Relaxed point defects in YAlTe3 (Cmc21)

Each is one defect in a periodic cell, named by the atoms that it adds and removes. Nearby atoms may have rearranged, and its site needn't be the most stable one. Unless it was free, the lattice is the bulk crystal's, which may come from another functional.

One Te vacancy (Al10Te29Y10, charge +2), relaxed in r2SCAN+rVV10:
49
Lattice="8.5244 0 -7.1091 6.3933 11.3055 0 12.7866 0 7.1091" pbc="T T T"
Y 10.665 3.696 -5.212
Al 10.661 8.713 -4.556
Al 14.912 8.716 -4.563
Te 12.827 2.156 -3.657
Te 8.535 2.274 -3.591
Te 10.644 6.267 -3.468
Te 14.92 6.29 -3.459
Te 17.048 9.944 -3.542
Te 12.785 9.962 -3.534
Y 8.526 7.594 -1.628
Y 12.775 7.565 -1.621
Y 17.057 7.576 -1.616
Y 21.303 7.639 -1.539
Al 12.025 2.864 -1.387
Al 17.8 2.881 -1.367
Al 4.256 2.568 -1.068
Al 8.381 2.577 -1.029
Te 19.328 1.305 -0.051
Te 2.189 1.275 -0.037
Te 6.328 1.301 0.008
Te 10.512 1.286 -0.047
Te 12.88 4.845 0.025
Te 16.995 4.88 0.046
Te 4.249 4.984 0.044
Te 14.909 8.93 -0.013
Te 6.432 9.044 -0.012
Te 10.664 8.952 -0.012
Te 19.147 9.038 -0.011
Te 23.446 9.069 -0.001
Te 8.521 4.99 0.076
Te 21.332 4.964 0.056
Y 10.646 3.719 1.918
Y 6.373 3.792 1.894
Y 19.219 3.738 1.963
Y 14.942 3.889 2.139
Al 10.644 8.684 2.548
Al 19.181 8.726 2.551
Al 14.922 8.775 2.55
Te 8.49 2.183 3.456
Te 12.826 2.277 3.452
Te 17.045 2.258 3.452
Te 12.762 9.965 3.55
Te 21.314 9.976 3.549
Te 17.056 10.001 3.559
Te 10.695 6.261 3.68
Te 19.151 6.308 3.658
Te 14.928 6.365 3.715
Y 17.081 7.652 5.554
Al 12.937 2.56 6.04

One Te vacancy (Al10Te29Y10, charge -2), relaxed in r2SCAN+rVV10:
49
Lattice="8.5244 0 -7.1091 6.3933 11.3055 0 12.7866 0 7.1091" pbc="T T T"
Y 10.707 3.662 -5.147
Al 10.665 8.696 -4.604
Al 14.914 8.719 -4.597
Te 8.493 2.371 -3.592
Te 12.777 9.976 -3.605
Te 17.053 9.996 -3.63
Te 10.675 6.298 -3.483
Te 14.928 6.327 -3.477
Te 12.787 2.449 -3.381
Y 21.334 7.542 -1.691
Y 8.541 7.55 -1.62
Y 12.803 7.553 -1.597
Y 17.063 7.608 -1.614
Al 4.264 2.609 -1.112
Al 8.515 2.595 -1.017
Al 13.031 2.508 -0.678
Al 16.782 2.508 -0.705
Te 2.166 1.344 -0.081
Te 6.358 1.346 -0.061
Te 19.261 1.366 -0.088
Te 6.372 8.943 -0.068
Te 10.642 9.049 -0.079
Te 23.458 8.958 -0.069
Te 14.918 9.071 -0.079
Te 19.249 9.069 -0.08
Te 10.585 1.345 -0.017
Te 4.285 4.985 0.096
Te 8.483 4.997 0.124
Te 21.382 4.991 0.059
Te 12.664 5.195 0.22
Te 17.103 5.221 0.174
Y 14.908 3.543 1.519
Y 19.165 3.709 1.817
Y 10.632 3.657 1.949
Y 6.385 3.649 1.995
Al 14.919 8.628 2.474
Al 10.655 8.703 2.486
Al 19.187 8.693 2.479
Te 12.856 2.282 3.421
Te 17.014 2.336 3.423
Te 17.037 9.929 3.486
Te 21.316 9.95 3.506
Te 12.804 9.951 3.472
Te 14.921 6.217 3.562
Te 10.624 6.314 3.625
Te 19.23 6.289 3.608
Te 8.492 2.47 3.725
Y 17.036 7.515 5.415
Al 12.823 2.591 5.995

One Te vacancy (Al10Te29Y10, charge +1, atomic moments summing to 0.4 μB), relaxed in r2SCAN+rVV10:
49
Lattice="8.5244 0 -7.1091 6.3933 11.3055 0 12.7866 0 7.1091" pbc="T T T"
Y 10.737 3.634 -5.003
Al 10.672 8.705 -4.52
Al 14.915 8.713 -4.541
Te 12.96 2.096 -3.616
Te 8.466 2.191 -3.606
Te 14.926 6.292 -3.456
Te 12.792 9.952 -3.501
Te 17.058 9.953 -3.538
Te 10.667 6.263 -3.402
Al 11.537 3.19 -1.751
Y 12.798 7.535 -1.55
Y 8.535 7.592 -1.604
Y 17.063 7.584 -1.623
Y 21.301 7.587 -1.521
Al 17.824 2.938 -1.422
Al 4.232 2.574 -1.058
Al 8.367 2.515 -1.033
Te 10.542 1.327 -0.141
Te 19.321 1.342 -0.089
Te 12.904 4.797 -0.066
Te 2.179 1.291 -0.011
Te 6.294 1.287 -0.009
Te 17.039 4.914 0.035
Te 8.486 4.964 0.033
Te 6.429 9.037 0.007
Te 10.666 8.951 0.017
Te 14.936 8.955 0.006
Te 19.16 9.025 0.001
Te 23.45 9.016 0.025
Te 4.218 4.973 0.088
Te 21.42 4.962 0.134
Y 10.678 3.71 1.799
Y 6.353 3.754 1.903
Y 19.239 3.735 1.95
Y 14.915 3.906 2.064
Al 10.657 8.674 2.575
Al 19.188 8.72 2.565
Al 14.93 8.763 2.57
Te 8.543 2.2 3.412
Te 17.028 2.316 3.448
Te 12.826 2.331 3.457
Te 12.777 9.945 3.586
Te 17.065 9.982 3.59
Te 21.316 9.98 3.567
Te 10.691 6.242 3.675
Te 19.171 6.303 3.664
Te 14.942 6.353 3.713
Y 17.093 7.609 5.579
Al 12.962 2.595 6.054

One Te vacancy (Al10Te29Y10, charge -1, atomic moments summing to 0.5 μB), relaxed in r2SCAN+rVV10:
49
Lattice="8.5244 0 -7.1091 6.3933 11.3055 0 12.7866 0 7.1091" pbc="T T T"
Y 10.699 3.67 -5.148
Al 10.663 8.697 -4.602
Al 14.916 8.716 -4.603
Te 8.51 2.328 -3.595
Te 12.782 9.978 -3.608
Te 17.051 10 -3.629
Te 10.674 6.294 -3.482
Te 14.93 6.315 -3.483
Te 12.818 2.405 -3.42
Y 21.331 7.55 -1.67
Y 8.543 7.558 -1.625
Y 12.807 7.579 -1.626
Y 17.058 7.624 -1.636
Al 4.259 2.579 -1.094
Al 8.562 2.582 -1.021
Al 13.057 2.598 -0.782
Al 16.764 2.599 -0.807
Te 2.14 1.327 -0.055
Te 6.39 1.327 -0.072
Te 19.141 1.37 -0.079
Te 6.379 8.957 -0.068
Te 10.656 9.026 -0.069
Te 19.231 9.04 -0.068
Te 23.452 8.967 -0.063
Te 14.922 9.065 -0.072
Te 10.697 1.363 -0.02
Te 4.267 4.971 0.076
Te 8.509 4.987 0.109
Te 21.363 4.977 0.068
Te 17.08 5.156 0.145
Te 12.7 5.141 0.184
Y 14.904 3.614 1.665
Y 6.386 3.664 1.948
Y 19.179 3.711 1.863
Y 10.627 3.677 1.965
Al 10.657 8.71 2.497
Al 14.921 8.653 2.485
Al 19.18 8.702 2.494
Te 17.017 2.316 3.436
Te 12.828 2.279 3.453
Te 17.036 9.945 3.503
Te 12.801 9.954 3.491
Te 21.314 9.952 3.509
Te 14.92 6.234 3.575
Te 10.636 6.311 3.632
Te 19.215 6.292 3.617
Te 8.476 2.408 3.676
Y 17.039 7.533 5.433
Al 12.777 2.571 6.032

One Y vacancy (Al10Te30Y9, charge -3), relaxed in r2SCAN+rVV10:
49
Lattice="8.5244 0 -7.1091 6.3933 11.3055 0 12.7866 0 7.1091" pbc="T T T"
Y 10.639 3.724 -5.234
Al 10.652 8.73 -4.57
Al 14.91 8.705 -4.576
Te 8.5 2.393 -3.595
Te 12.775 2.399 -3.585
Te 17.042 9.941 -3.557
Te 12.787 9.958 -3.551
Te 10.657 6.321 -3.488
Te 14.927 6.306 -3.474
Y 21.37 7.514 -1.684
Y 12.805 7.494 -1.559
Y 8.52 7.557 -1.617
Y 17.07 7.485 -1.543
Al 4.282 2.578 -1.111
Al 8.569 2.597 -1.025
Al 12.907 2.618 -0.979
Al 16.954 2.606 -0.972
Te 14.922 1.247 -0.101
Te 10.699 1.339 -0.06
Te 10.651 9.012 -0.05
Te 6.428 1.344 -0.034
Te 19.147 1.336 -0.043
Te 2.126 1.351 -0.033
Te 6.36 8.947 -0.042
Te 14.929 8.995 -0.018
Te 19.224 8.964 -0.047
Te 23.443 8.965 -0.029
Te 4.293 4.995 0.079
Te 8.565 4.998 0.109
Te 12.841 5.011 0.075
Te 16.971 5.002 0.091
Te 21.263 4.99 0.103
Y 6.426 3.703 1.929
Y 10.827 3.685 1.949
Y 19.018 3.685 1.923
Al 10.653 8.71 2.522
Al 19.18 8.718 2.52
Al 14.914 8.645 2.568
Te 8.575 2.402 3.536
Te 16.897 2.439 3.497
Te 12.969 2.457 3.496
Te 12.776 9.972 3.517
Te 17.051 9.988 3.514
Te 21.302 9.982 3.547
Te 14.923 6.246 3.591
Te 10.644 6.313 3.614
Te 19.194 6.311 3.63
Y 16.987 7.543 5.41
Al 12.74 2.583 6.001

One Y vacancy (Al10Te30Y9, charge -2, atomic moments summing to 0.6 μB), relaxed in r2SCAN+rVV10:
49
Lattice="8.5244 0 -7.1091 6.3933 11.3055 0 12.7866 0 7.1091" pbc="T T T"
Y 10.623 3.728 -5.183
Al 10.657 8.705 -4.567
Al 14.912 8.699 -4.578
Te 8.403 2.401 -3.595
Te 12.783 2.384 -3.584
Te 17.041 9.939 -3.555
Te 10.661 6.304 -3.456
Te 14.918 6.299 -3.479
Te 12.783 9.945 -3.549
Y 21.373 7.54 -1.688
Y 17.06 7.499 -1.553
Y 8.516 7.559 -1.61
Y 12.806 7.498 -1.547
Al 4.217 2.602 -1.077
Al 8.562 2.626 -1.028
Al 12.928 2.613 -0.984
Al 16.952 2.6 -1.024
Te 14.944 1.214 -0.133
Te 19.163 1.348 -0.079
Te 6.394 1.365 -0.086
Te 10.704 1.361 -0.06
Te 2.123 1.332 0.029
Te 6.359 8.951 -0.042
Te 10.648 9.009 -0.048
Te 14.93 9.011 -0.021
Te 19.217 8.957 -0.049
Te 23.447 8.966 -0.021
Te 4.272 4.997 0.106
Te 8.594 5.008 0.137
Te 12.922 5.001 0.098
Te 16.927 4.987 0.067
Te 21.25 4.996 0.117
Y 6.439 3.699 1.938
Y 10.886 3.731 1.907
Y 18.96 3.724 1.87
Al 10.654 8.712 2.523
Al 19.177 8.697 2.515
Al 14.913 8.663 2.561
Te 8.661 2.377 3.489
Te 13.143 2.398 3.507
Te 16.692 2.426 3.488
Te 12.776 9.983 3.512
Te 17.062 9.988 3.511
Te 21.303 9.951 3.542
Te 10.646 6.307 3.622
Te 14.926 6.264 3.595
Te 19.191 6.289 3.636
Y 16.992 7.553 5.419
Al 12.798 2.596 6.052

One Al vacancy (Al9Te30Y10, charge -3), relaxed in r2SCAN+rVV10:
49
Lattice="8.5244 0 -7.1091 6.3933 11.3055 0 12.7866 0 7.1091" pbc="T T T"
Y 10.556 3.608 -5.094
Al 10.646 8.707 -4.567
Al 14.914 8.688 -4.598
Te 12.843 2.398 -3.57
Te 12.787 9.988 -3.6
Te 17.047 9.968 -3.608
Te 10.647 6.309 -3.473
Te 14.896 6.29 -3.494
Te 8.505 2.467 -3.428
Y 17.05 7.543 -1.673
Y 12.789 7.576 -1.65
Y 21.306 7.563 -1.639
Y 8.535 7.484 -1.529
Al 17.086 2.635 -1.09
Al 4.257 2.526 -0.974
Al 12.777 2.558 -0.998
Te 2.062 1.327 -0.061
Te 15.001 1.364 -0.069
Te 19.176 1.355 -0.088
Te 6.375 9.038 -0.056
Te 10.678 9.031 -0.061
Te 14.935 8.991 -0.057
Te 6.283 1.315 -0.047
Te 10.803 1.299 -0.018
Te 19.172 8.958 -0.046
Te 23.44 8.977 -0.039
Te 4.146 4.991 0.088
Te 12.839 5.035 0.072
Te 17.117 5.014 0.094
Te 21.305 5.041 0.109
Te 8.517 5.161 0.208
Y 6.411 3.645 1.718
Y 10.612 3.648 1.716
Y 14.937 3.71 1.89
Y 19.281 3.634 2.002
Al 10.647 8.677 2.501
Al 14.915 8.719 2.511
Al 19.183 8.705 2.532
Te 8.527 2.339 3.466
Te 12.767 2.421 3.518
Te 17.016 2.372 3.534
Te 12.776 9.965 3.515
Te 17.042 9.963 3.535
Te 21.302 9.957 3.548
Te 10.682 6.279 3.62
Te 14.927 6.315 3.62
Te 19.189 6.31 3.64
Y 17.068 7.536 5.504
Al 12.782 2.643 6.079

One Al vacancy (Al9Te30Y10, charge -2, atomic moments summing to 0.6 μB), relaxed in r2SCAN+rVV10:
49
Lattice="8.5244 0 -7.1091 6.3933 11.3055 0 12.7866 0 7.1091" pbc="T T T"
Y 10.545 3.608 -5.053
Al 10.641 8.704 -4.573
Al 14.913 8.706 -4.593
Te 12.861 2.332 -3.622
Te 12.778 9.99 -3.6
Te 17.042 9.976 -3.59
Te 10.654 6.308 -3.462
Te 14.9 6.304 -3.485
Te 8.486 2.416 -3.377
Y 17.056 7.548 -1.655
Y 12.792 7.593 -1.643
Y 21.301 7.553 -1.628
Y 8.53 7.495 -1.543
Al 17.1 2.628 -1.079
Al 4.192 2.586 -1
Al 12.84 2.55 -1.034
Te 6.353 1.418 -0.185
Te 10.784 1.347 -0.114
Te 15.013 1.346 -0.062
Te 19.187 1.341 -0.074
Te 6.377 9.024 -0.05
Te 2.067 1.32 -0.026
Te 12.854 5.02 0.035
Te 10.672 9.04 -0.041
Te 14.935 9.001 -0.048
Te 19.173 8.975 -0.04
Te 23.434 8.977 -0.04
Te 4.133 5.003 0.124
Te 17.124 5.006 0.109
Te 21.304 5.015 0.137
Te 8.508 5.072 0.137
Y 10.629 3.667 1.722
Y 6.422 3.716 1.778
Y 14.928 3.714 1.889
Y 19.259 3.622 2.02
Al 10.645 8.693 2.524
Al 14.918 8.712 2.518
Al 19.175 8.697 2.536
Te 16.994 2.326 3.528
Te 8.536 2.357 3.469
Te 12.764 2.403 3.511
Te 12.782 9.967 3.522
Te 17.041 9.966 3.534
Te 10.673 6.281 3.613
Te 14.92 6.304 3.628
Te 19.181 6.298 3.647
Te 21.296 9.946 3.554
Y 17.059 7.541 5.501
Al 12.783 2.631 6.077

One interstitial Te atom (Al10Te31Y10, charge -2), loosely relaxed in r2SCAN+rVV10:
51
Lattice="8.5244 0 -7.1091 6.3933 11.3055 0 12.7866 0 7.1091" pbc="T T T"
Y 10.655 3.7 -5.06
Al 10.654 8.67 -4.56
Al 14.913 8.669 -4.624
Te 12.819 2.152 -3.665
Te 17.07 9.895 -3.652
Te 8.524 2.134 -3.642
Te 12.813 9.922 -3.63
Te 10.669 6.29 -3.392
Te 14.823 6.319 -3.402
Te 19.16 5.829 -2.807
Y 17.059 7.519 -1.642
Y 21.233 7.545 -1.638
Y 8.706 7.643 -1.409
Y 12.611 7.651 -1.389
Al 12.873 2.312 -1.08
Al 8.556 2.377 -1.074
Al 4.281 2.49 -0.956
Al 17.069 2.635 -1.041
Te 10.621 9.951 -0.658
Te 13.022 4.733 -0.153
Te 8.319 4.786 -0.148
Te 6.372 8.966 -0.072
Te 19.133 9.024 -0.054
Te 15.046 1.181 -0.035
Te 2.023 1.422 -0.01
Te 19.195 1.386 -0.041
Te 23.461 8.859 -0.032
Te 14.922 9.021 -0.05
Te 6.445 1.308 0.099
Te 10.699 1.307 0.083
Te 4.222 4.931 0.12
Te 17.022 4.982 0.228
Te 21.365 5.057 0.25
Te 10.666 6.961 0.939
Y 10.67 4.026 1.866
Al 10.668 9.339 1.903
Y 14.91 3.593 1.951
Y 19.191 3.721 1.999
Y 6.418 3.766 1.987
Al 14.905 8.698 2.503
Al 19.167 8.655 2.498
Te 8.578 2.372 3.496
Te 12.711 2.351 3.516
Te 12.764 9.94 3.485
Te 21.267 9.916 3.469
Te 17.082 2.265 3.577
Te 14.868 6.272 3.6
Te 17.037 9.905 3.558
Te 19.291 6.299 3.699
Y 17.06 7.476 5.461
Al 12.741 2.742 6.072

One interstitial Te atom (Al10Te31Y10, charge -1, atomic moments summing to 0.6 μB), loosely relaxed in r2SCAN+rVV10:
51
Lattice="8.5244 0 -7.1091 6.3933 11.3055 0 12.7866 0 7.1091" pbc="T T T"
Y 10.657 3.712 -5.084
Al 10.654 8.672 -4.557
Al 14.909 8.674 -4.62
Te 8.526 2.154 -3.661
Te 12.804 2.151 -3.661
Te 12.808 9.919 -3.61
Te 17.038 9.935 -3.594
Te 10.664 6.289 -3.377
Te 14.832 6.316 -3.415
Te 19.158 5.875 -2.939
Y 17.044 7.519 -1.62
Y 21.26 7.538 -1.628
Y 8.656 7.633 -1.44
Y 12.653 7.625 -1.406
Al 12.854 2.314 -1.075
Al 8.56 2.368 -1.094
Al 17.066 2.586 -1.06
Al 4.266 2.563 -0.995
Te 10.681 9.899 -0.546
Te 12.964 4.741 -0.123
Te 8.366 4.77 -0.108
Te 6.379 9.004 -0.064
Te 15.026 1.187 -0.032
Te 6.399 1.314 0.035
Te 2.056 1.422 -0.029
Te 19.191 1.35 -0.043
Te 23.46 8.874 -0.025
Te 14.914 9.035 -0.038
Te 19.144 8.991 -0.046
Te 10.684 1.269 0.06
Te 4.243 4.968 0.132
Te 17.032 4.959 0.165
Te 21.352 5.026 0.195
Te 10.611 7.105 0.955
Y 14.915 3.608 1.936
Y 10.665 3.927 1.873
Y 6.407 3.739 1.999
Y 19.188 3.71 1.973
Al 10.672 9.431 2.063
Al 14.931 8.701 2.513
Al 19.177 8.651 2.513
Te 8.573 2.312 3.476
Te 12.73 2.313 3.496
Te 21.277 9.92 3.491
Te 12.807 9.968 3.536
Te 17.075 2.256 3.551
Te 14.881 6.276 3.598
Te 17.055 9.924 3.556
Te 19.277 6.283 3.7
Y 17.065 7.503 5.461
Al 12.738 2.687 6.053

One interstitial Y atom (Al10Te30Y11, charge +3), relaxed in r2SCAN+rVV10:
51
Lattice="8.5244 0 -7.1091 6.3933 11.3055 0 12.7866 0 7.1091" pbc="T T T"
Y 10.634 3.736 -5.151
Al 10.643 8.814 -4.601
Al 14.913 8.797 -4.6
Te 12.818 2.243 -3.653
Te 8.511 2.257 -3.646
Te 12.792 10.03 -3.558
Te 17.045 10.023 -3.553
Te 10.597 6.367 -3.537
Te 14.928 6.374 -3.482
Y 12.702 7.593 -1.719
Y 17.141 7.558 -1.696
Y 8.504 7.67 -1.661
Y 21.353 7.575 -1.503
Al 4.057 2.645 -1.102
Al 12.994 2.638 -1.127
Al 8.522 2.744 -1.137
Al 17.088 2.539 -0.9
Te 6.392 1.432 -0.111
Te 10.663 1.436 -0.132
Te 6.4 9.084 -0.054
Te 10.663 9.114 -0.105
Te 19.171 9.123 -0.123
Te 23.46 9.117 -0.064
Te 2.082 1.323 -0.006
Te 14.942 1.256 -0.022
Te 19.212 1.316 0.029
Te 12.854 4.999 0.017
Te 14.925 8.824 0.029
Te 4.226 4.997 0.065
Te 17.035 4.996 0.072
Te 21.295 4.997 0.099
Te 8.523 5.076 0.074
Y 8.533 0.183 1.654
Y 14.926 3.667 1.929
Y 6.343 3.861 1.919
Y 10.732 3.869 1.885
Y 19.169 3.779 1.961
Al 10.598 8.789 2.438
Al 19.251 8.783 2.43
Al 14.925 8.374 2.602
Te 17.07 2.24 3.494
Te 12.736 2.307 3.492
Te 12.867 9.925 3.481
Te 16.981 9.939 3.475
Te 21.292 10.075 3.512
Te 8.548 2.55 3.569
Te 10.77 6.403 3.588
Te 19.136 6.413 3.601
Te 14.938 6.125 3.838
Y 17.071 7.603 5.574
Al 12.761 2.596 6.065

One interstitial Y atom (Al10Te30Y11, charge +2, atomic moments summing to 0.5 μB), loosely relaxed in r2SCAN+rVV10:
51
Lattice="8.5244 0 -7.1091 6.3933 11.3055 0 12.7866 0 7.1091" pbc="T T T"
Y 10.646 3.737 -5.161
Al 10.652 8.803 -4.608
Al 14.915 8.765 -4.581
Te 12.82 2.26 -3.658
Te 8.516 2.312 -3.606
Te 12.793 10.019 -3.565
Te 17.036 10.025 -3.559
Te 14.949 6.34 -3.479
Te 10.604 6.365 -3.537
Y 12.729 7.582 -1.719
Y 17.122 7.57 -1.679
Y 8.514 7.682 -1.665
Y 21.337 7.579 -1.544
Al 4.069 2.614 -1.102
Al 12.977 2.621 -1.124
Al 8.53 2.748 -1.082
Al 17.087 2.542 -0.883
Te 6.381 1.436 -0.132
Te 10.681 1.429 -0.14
Te 10.674 9.094 -0.099
Te 19.184 9.105 -0.106
Te 23.459 9.089 -0.072
Te 2.066 1.323 -0.008
Te 14.934 1.265 -0.005
Te 19.225 1.32 0.037
Te 12.839 4.989 0.019
Te 14.917 8.852 0.001
Te 6.394 9.055 -0.038
Te 4.236 4.982 0.051
Te 17.03 5.004 0.09
Te 21.297 5.011 0.093
Te 8.528 5.105 0.077
Y 8.527 0.187 1.678
Y 14.907 3.679 1.928
Y 6.387 3.811 1.881
Y 10.683 3.823 1.867
Y 19.172 3.773 1.952
Al 10.582 8.781 2.448
Al 19.261 8.773 2.446
Al 14.926 8.464 2.589
Te 12.732 2.322 3.5
Te 17.061 2.257 3.478
Te 12.823 9.943 3.494
Te 17.026 9.948 3.49
Te 21.309 10.071 3.502
Te 8.539 2.548 3.602
Te 10.735 6.388 3.58
Te 19.162 6.398 3.605
Te 14.931 6.178 3.778
Y 17.074 7.597 5.549
Al 12.757 2.609 6.069

One interstitial Al atom (Al11Te30Y10, charge +3), relaxed in r2SCAN+rVV10:
51
Lattice="8.5244 0 -7.1091 6.3933 11.3055 0 12.7866 0 7.1091" pbc="T T T"
Y 10.613 3.664 -5.088
Al 14.918 8.733 -4.607
Al 10.681 8.754 -4.63
Te 12.789 10.013 -3.621
Te 17.023 9.992 -3.566
Te 8.52 2.181 -3.518
Te 12.798 2.223 -3.541
Te 10.634 6.328 -3.527
Te 14.93 6.303 -3.491
Y 8.533 7.639 -1.679
Y 12.764 7.64 -1.713
Y 17.018 7.609 -1.616
Y 21.372 7.576 -1.592
Al 4.209 2.508 -1.011
Al 8.345 2.572 -0.987
Al 12.948 2.604 -1.009
Al 17.144 2.519 -0.939
Te 6.41 9.036 -0.068
Te 14.88 9.095 -0.116
Te 19.202 9.087 -0.138
Te 23.478 9.064 -0.088
Te 19.212 1.229 0.032
Te 2.101 1.257 0.012
Te 14.987 1.295 0.019
Te 10.664 1.364 0.027
Te 8.402 5.006 0.021
Te 12.885 5.031 0.015
Te 10.657 8.982 -0.045
Te 6.321 1.268 0.064
Te 4.176 4.921 0.112
Te 21.312 4.946 0.103
Te 17.138 4.96 0.052
Y 10.652 4.118 1.794
Y 6.298 3.739 1.918
Y 15.014 3.783 1.875
Y 19.211 3.691 2.007
Al 14.741 8.658 2.398
Al 19.358 8.67 2.379
Al 10.633 8.79 2.523
Al 10.679 0.962 2.68
Te 17.055 9.792 3.41
Te 17.011 2.29 3.529
Te 8.599 2.352 3.504
Te 12.738 2.374 3.5
Te 12.785 9.987 3.549
Te 21.33 10.024 3.485
Te 14.972 6.328 3.627
Te 19.151 6.346 3.611
Te 10.678 6.378 3.691
Y 17.087 7.482 5.647
Al 12.773 2.522 6.178

One interstitial Al atom (Al11Te30Y10, charge +2, atomic moments summing to 0.5 μB), relaxed in r2SCAN+rVV10:
51
Lattice="8.5244 0 -7.1091 6.3933 11.3055 0 12.7866 0 7.1091" pbc="T T T"
Y 10.623 3.651 -5.116
Al 10.684 8.745 -4.626
Al 14.916 8.721 -4.602
Te 12.791 10.014 -3.624
Te 17.024 9.995 -3.581
Te 8.524 2.219 -3.499
Te 12.777 2.25 -3.524
Te 10.637 6.324 -3.53
Te 14.93 6.296 -3.488
Y 8.536 7.631 -1.686
Y 12.766 7.63 -1.716
Y 17.023 7.607 -1.63
Y 21.366 7.573 -1.603
Al 4.21 2.518 -0.994
Al 8.346 2.57 -0.963
Al 12.955 2.606 -0.99
Al 17.149 2.537 -0.928
Te 6.412 9.018 -0.063
Te 23.481 9.047 -0.086
Te 14.885 9.084 -0.113
Te 19.2 9.082 -0.133
Te 19.221 1.234 0.024
Te 2.091 1.259 -0.002
Te 15.007 1.292 0.009
Te 10.666 1.353 0.036
Te 8.398 5.021 0.01
Te 12.879 5.045 0.021
Te 10.658 8.978 -0.045
Te 6.317 1.261 0.06
Te 4.188 4.937 0.115
Te 17.135 4.98 0.054
Te 21.307 4.963 0.098
Y 10.633 4.075 1.785
Y 6.302 3.714 1.912
Y 15.01 3.762 1.862
Y 19.214 3.675 1.991
Al 14.743 8.665 2.406
Al 19.354 8.677 2.387
Al 10.628 8.777 2.52
Al 10.67 0.983 2.698
Te 17.054 9.8 3.42
Te 8.565 2.349 3.521
Te 17.02 2.321 3.547
Te 12.756 2.372 3.509
Te 12.772 9.991 3.541
Te 21.337 10.028 3.478
Te 14.969 6.329 3.619
Te 19.16 6.347 3.6
Te 10.675 6.367 3.678
Y 17.089 7.471 5.628
Al 12.774 2.538 6.182

Te in place of one Y atom (Al10Te31Y9, charge +1), relaxed in r2SCAN+rVV10:
50
Lattice="8.5244 0 -7.1091 6.3933 11.3055 0 12.7866 0 7.1091" pbc="T T T"
Y 10.673 3.703 -5.168
Al 10.659 8.706 -4.576
Al 14.916 8.717 -4.602
Te 8.5 2.273 -3.644
Te 12.798 2.251 -3.582
Te 12.783 9.965 -3.571
Te 17.048 9.964 -3.59
Te 10.671 6.288 -3.463
Te 14.915 6.297 -3.498
Y 8.533 7.592 -1.636
Y 12.804 7.576 -1.624
Y 17.035 7.59 -1.635
Y 21.321 7.656 -1.631
Al 4.234 2.619 -1.064
Al 8.494 2.578 -1.075
Al 17.099 2.638 -1.077
Al 12.711 2.624 -1.037
Te 2.139 1.329 -0.069
Te 6.346 1.32 -0.103
Te 19.224 1.348 -0.113
Te 6.413 9.028 -0.055
Te 14.919 9.022 -0.058
Te 19.16 9.035 -0.053
Te 10.614 1.328 -0.039
Te 21.365 5.023 0.044
Te 10.665 8.977 -0.043
Te 23.471 9.015 -0.025
Te 14.919 1.427 0.057
Te 4.252 4.999 0.074
Te 8.478 4.986 0.05
Te 12.797 4.993 0.124
Te 17.02 4.997 0.101
Y 6.369 3.7 1.913
Y 10.593 3.763 1.886
Y 19.234 3.769 1.854
Te 14.915 3.609 2.022
Al 10.644 8.689 2.52
Al 14.915 8.721 2.503
Al 19.179 8.717 2.51
Te 12.768 2.212 3.443
Te 17.075 2.221 3.436
Te 8.525 2.249 3.485
Te 12.773 9.993 3.475
Te 17.048 9.978 3.519
Te 21.31 9.968 3.52
Te 19.184 6.302 3.624
Te 10.669 6.284 3.674
Te 14.931 6.327 3.656
Y 17.068 7.603 5.487
Al 12.843 2.628 6.043

Te in place of one Y atom (Al10Te31Y9, charge -1), loosely relaxed in r2SCAN+rVV10:
50
Lattice="8.5244 0 -7.1091 6.3933 11.3055 0 12.7866 0 7.1091" pbc="T T T"
Y 10.635 3.725 -5.241
Al 10.657 8.7 -4.585
Al 14.927 8.747 -4.631
Te 8.443 2.377 -3.649
Te 12.762 2.441 -3.585
Te 12.787 9.925 -3.56
Te 17.047 9.959 -3.58
Te 10.667 6.289 -3.505
Te 14.91 6.34 -3.541
Y 21.328 7.674 -1.718
Y 8.528 7.539 -1.65
Y 12.806 7.496 -1.571
Y 17.043 7.51 -1.612
Al 8.551 2.573 -1.068
Al 4.313 2.461 -1.027
Al 12.92 2.635 -0.977
Al 16.925 2.627 -0.986
Te 14.921 1.215 -0.144
Te 10.699 1.372 -0.08
Te 21.317 4.946 -0.071
Te 6.4 9.01 -0.099
Te 10.65 9.03 -0.12
Te 19.165 8.996 -0.07
Te 14.921 9.114 -0.145
Te 2.133 1.279 -0.015
Te 6.471 1.295 0.031
Te 19.11 1.318 -0.017
Te 4.275 4.917 -0.04
Te 23.435 8.976 -0.028
Te 8.52 4.979 0.059
Te 12.895 5.017 0.126
Te 16.968 5.018 0.094
Y 10.749 3.785 1.828
Y 19.11 3.784 1.772
Y 6.414 3.713 1.931
Al 19.147 8.711 2.491
Al 10.654 8.777 2.457
Al 14.881 8.997 2.452
Te 14.943 3.494 3.316
Te 12.676 1.911 3.507
Te 17.203 1.929 3.513
Te 8.623 2.446 3.524
Te 14.928 6.616 3.501
Te 21.289 9.923 3.519
Te 12.699 10.137 3.5
Te 17.09 10.083 3.528
Te 19.148 6.297 3.614
Te 10.669 6.365 3.569
Y 17.014 7.607 5.45
Al 12.753 2.477 6.072
